Relaxed surfaces of Au4BiP10 (R3m)

Miller indices refer to the conventional cell with roughly a = 7.5 Å, c = 18.4 Å. A slab's termination, or an adsorbate's site, needn't be the most stable one. Unless it was free, the lattice is the bulk crystal's, which may come from another functional.

A (0001) slab (8 Au, 2 Bi and 20 P atoms), relaxed in RPBE with the first 19 atoms held:
30
Lattice="7.7358 0 0 -3.8679 6.6994 0 0 0 24.535" pbc="T T F"
P 0 4.466 5.82
Au 2.102 1.214 6.391
Au 5.634 1.214 6.391
Au 3.868 4.272 6.391
P -1.714 3.477 6.763
P 1.714 3.477 6.763
P 0 6.445 6.763
Bi 0 0 8.039
P -1.827 3.411 9.032
P 1.827 3.411 9.032
P 0 6.576 9.032
Au 3.868 2.233 9.816
P 0 2.367 9.777
P -1.818 5.516 9.777
P 1.818 5.516 9.777
Au 0 2.136 12.219
Au -2.018 5.632 12.219
Au 2.018 5.632 12.219
P 3.868 2.233 12.279
P 2.062 1.191 13.043
P 5.674 1.191 13.043
P 3.868 4.318 13.043
Bi 0 4.466 14.509
P 2.085 1.204 15.276
P 5.651 1.204 15.276
P 3.868 4.292 15.276
Au 0 0 15.616
P 3.868 0.165 16.137
P 2.077 3.267 16.137
P 5.659 3.267 16.137

A (0001) slab (8 Au, 2 Bi and 20 P atoms), relaxed in RPBE with the first 19 atoms held:
30
Lattice="7.7358 0 0 -3.8679 6.6994 0 0 0 24.535" pbc="T T F"
P 3.868 0.164 5.903
P 2.076 3.268 5.903
P 5.66 3.268 5.903
Au 0 0 6.422
P 2.085 1.204 6.763
P 5.651 1.204 6.763
P 3.868 4.292 6.763
Bi 0 4.466 7.531
P 2.061 1.19 8.997
P 5.675 1.19 8.997
P 3.868 4.319 8.997
Au 0 2.136 9.816
P 3.868 2.233 9.756
Au -2.018 5.632 9.816
Au 2.018 5.632 9.816
Au 3.868 2.233 12.219
P 0 2.367 12.258
P -1.818 5.516 12.258
P 1.818 5.516 12.258
P -1.799 3.427 13.018
P 1.799 3.427 13.018
P 0 6.544 13.018
Bi 0 0 14.005
P -1.706 3.481 15.286
P 1.706 3.481 15.286
P 0 6.437 15.286
Au 2.107 1.217 15.642
Au 5.628 1.217 15.642
Au 3.868 4.266 15.642
P 0 4.466 16.252

A (0001) slab with H added as an adsorbate (8 Au, 2 Bi, 1 H and 20 P atoms), relaxed in RPBE with the first 19 atoms held:
31
Lattice="7.7358 0 0 -3.8679 6.6994 0 0 0 24.535" pbc="T T F"
P 3.868 0.164 5.903
P 2.076 3.268 5.903
P 5.66 3.268 5.903
Au 0 0 6.422
P 2.085 1.204 6.763
P 5.651 1.204 6.763
P 3.868 4.292 6.763
Bi 0 4.466 7.531
P 2.061 1.19 8.997
P 5.675 1.19 8.997
P 3.868 4.319 8.997
Au 0 2.136 9.816
P 3.868 2.233 9.756
Au -2.018 5.632 9.816
Au 2.018 5.632 9.816
Au 3.868 2.233 12.219
P 0 2.367 12.258
P -1.818 5.516 12.258
P 1.818 5.516 12.258
P 1.831 3.416 13.014
P 0.006 6.578 13.014
P -1.798 3.428 13.17
Bi 0.039 0.023 13.912
P 1.83 3.554 15.277
P 0.125 6.507 15.277
Au 2.214 1.278 15.649
Au 5.651 1.386 15.863
Au 4.026 4.201 15.863
P 0.377 4.684 16.504
P -1.561 3.565 16.645
H -1.539 3.578 18.076

A (0001) slab with H added as an adsorbate (8 Au, 2 Bi, 1 H and 20 P atoms), relaxed in RPBE with the first 19 atoms held:
31
Lattice="7.7358 0 0 -3.8679 6.6994 0 0 0 24.535" pbc="T T F"
P 0 4.466 5.82
Au 2.102 1.214 6.391
Au 5.634 1.214 6.391
Au 3.868 4.272 6.391
P -1.714 3.477 6.763
P 1.714 3.477 6.763
P 0 6.445 6.763
Bi 0 0 8.039
P -1.827 3.411 9.032
P 1.827 3.411 9.032
P 0 6.576 9.032
Au 3.868 2.233 9.816
P 0 2.367 9.777
P -1.818 5.516 9.777
P 1.818 5.516 9.777
Au 0 2.136 12.219
Au -2.018 5.632 12.219
Au 2.018 5.632 12.219
P 3.868 2.233 12.279
P 2.051 1.22 13.049
P 5.683 1.185 13.026
P 3.837 4.313 13.049
Bi -0.173 4.566 14.193
P 2.159 1.108 15.285
P 5.696 1.178 15.251
P 3.988 4.276 15.285
Au -3.838 6.682 15.612
P 3.934 0.048 16.053
P 2.185 3.205 16.082
P 5.794 3.269 16.053
H 2.84 2.827 17.31

A (0001) slab (8 Au, 2 Bi and 20 P atoms), relaxed in RPBE with the first 19 atoms held:
30
Lattice="7.7358 0 0 -3.8679 6.6994 0 0 0 24.535" pbc="T T F"
P 3.868 0.164 5.903
P 2.076 3.268 5.903
P 5.66 3.268 5.903
Au 0 0 6.422
P 2.085 1.204 6.763
P 5.651 1.204 6.763
P 3.868 4.292 6.763
Bi 0 4.466 7.531
P 2.061 1.19 8.997
P 5.675 1.19 8.997
P 3.868 4.319 8.997
Au 0 2.136 9.816
P 3.868 2.233 9.756
Au -2.018 5.632 9.816
Au 2.018 5.632 9.816
Au 3.868 2.233 12.219
P 0 2.367 12.258
P -1.818 5.516 12.258
P 1.818 5.516 12.258
P 1.83 3.422 13.028
P 0.01 6.574 13.028
P -1.814 3.419 13.116
Bi 0.036 0.021 13.978
P 1.827 3.601 15.276
P 0.164 6.481 15.276
Au 2.316 1.337 15.636
Au 5.667 1.445 15.82
Au 4.085 4.185 15.82
P 0.288 4.632 16.502
P -1.601 3.542 16.836
